Relaxed structures: InP/In0.625Al0.375As0.4375P0.5625 on In0.625Al0.375As0.4375P0.5625(001)

Each layer is strained to the substrate's lattice, and an alloy is one quasirandom cell.

Bulk InP, strained in its (001) plane (InP), relaxed in r2SCAN+rVV10:
{"group": "I-4m2", "cell": {"a": 4.112, "c": 5.964}, "sites": [["In", "2d", 0, 0.5, 0.75], ["P", "2b", 0, 0, 0.5]]}

Bulk In0.625Al0.375As0.4375P0.5625, strained in its (001) plane (6 Al, 7 As, 10 In and 9 P atoms), relaxed in r2SCAN+rVV10:
32
Lattice="8.2236 0 0 0 8.2236 0 0 0 11.598" pbc="T T T"
Al 4.162 0.045 0.709
In 8.182 0.087 0.652
In 8.174 4.019 0.669
In 4.157 4.066 0.719
As 2.151 0.028 2.104
P 6.076 0.03 2.109
As 2.035 4.092 2.229
P 6.184 4.09 2.228
In 6.173 6.201 3.648
In 6.134 2.028 3.685
In 2.043 6.213 3.74
In 2.087 2.016 3.773
P 8.197 1.948 5.156
P 8.192 6.273 5.211
P 4.138 2.059 5.264
As 4.138 6.158 5.323
Al 8.168 0.031 6.529
Al 4.163 0.079 6.579
Al 4.122 4.022 6.619
In 8.215 4.079 6.567
As 2.041 0.114 7.86
P 6.18 0.12 7.87
P 2.154 3.996 7.969
P 6.07 3.998 7.974
Al 6.187 2.031 9.32
In 2.099 6.16 9.325
In 6.13 6.199 9.272
Al 2.039 2.065 9.367
P 8.207 2.062 10.624
As 4.132 1.952 10.74
As 8.207 6.156 10.806
As 4.137 6.268 10.928

A superlattice of the two layers (7 Al, 10 As, 41 In and 38 P atoms), relaxed in r2SCAN:
96
Lattice="8.2237 0 0 0 8.2237 0 0 0 35.2907" pbc="T T T"
In 4.121 0.025 0.844
In 4.121 4.086 0.831
In 8.21 4.123 0.756
In 8.209 8.215 0.802
P 2.042 0 2.289
P 6.177 0 2.314
P 2.034 4.112 2.269
P 6.186 4.112 2.293
In 2.041 2.061 3.769
In 6.18 2.062 3.785
In 2.051 6.163 3.766
In 6.169 6.163 3.783
P 4.106 2.058 5.248
P 0.003 2.057 5.273
P 0.003 6.166 5.261
P 4.106 6.165 5.255
In 4.11 0.002 6.738
In 0.001 4.115 6.747
In 4.11 4.11 6.739
In 0.001 8.22 6.747
P 2.056 -0.001 8.228
P 6.167 -0.001 8.228
P 2.057 4.112 8.224
P 6.166 4.112 8.224
In 2.053 2.059 9.707
In 6.171 2.059 9.71
In 2.053 6.165 9.708
In 6.171 6.164 9.711
P 0.003 2.067 11.2
P 4.11 2.06 11.184
P 0.003 6.156 11.202
P 4.11 6.164 11.184
In 0.006 0.001 12.666
In 4.108 0 12.656
In 0.008 4.11 12.71
In 4.107 4.112 12.669
P 2.062 0.001 14.149
P 6.164 0.001 14.128
P 2.08 4.112 14.192
P 6.148 4.111 14.167
In 6.143 2.039 15.627
In 6.149 6.185 15.624
In 2.085 2.037 15.659
In 2.081 6.188 15.657
P 8.212 2.055 17.081
P 8.212 6.167 17.083
P 4.13 1.961 17.184
P 4.131 6.266 17.169
Al 4.165 8.217 18.529
In 8.181 0.001 18.557
In 4.145 4.121 18.565
In 8.186 4.109 18.553
As 2.172 8.213 19.953
P 6.054 8.216 19.963
As 2.048 4.125 20.095
P 6.171 4.121 20.072
In 6.13 2.029 21.492
In 6.154 6.198 21.523
In 2.09 2.009 21.583
In 2.058 6.219 21.622
P 8.196 1.945 22.963
P 4.138 2.058 23.079
P 8.189 6.271 23.056
As 4.139 6.156 23.198
Al 8.167 0.037 24.348
Al 4.164 0.091 24.406
Al 4.121 4.009 24.448
In 8.215 4.069 24.387
As 2.04 0.119 25.672
P 6.18 0.124 25.683
P 2.154 3.993 25.788
P 6.071 3.995 25.791
Al 6.187 2.03 27.124
In 2.106 6.165 27.132
In 6.128 6.202 27.08
Al 2.039 2.064 27.173
P 8.206 2.06 28.409
As 4.133 1.942 28.535
As 8.208 6.156 28.602
As 4.139 6.275 28.741
In 8.186 0.093 30.031
In 8.17 4.009 30.045
Al 4.165 0.055 30.119
In 4.161 4.054 30.097
P 6.095 0.05 31.5
As 2.136 0.052 31.495
As 2.034 4.071 31.585
P 6.185 4.071 31.603
In 6.198 6.196 32.988
In 6.152 2.033 33.1
In 2.014 6.198 33.065
In 2.066 2.034 33.178
P 4.131 2.049 34.63
P 8.2 2.035 34.601
As 4.129 6.174 34.572
P 8.197 6.192 34.558
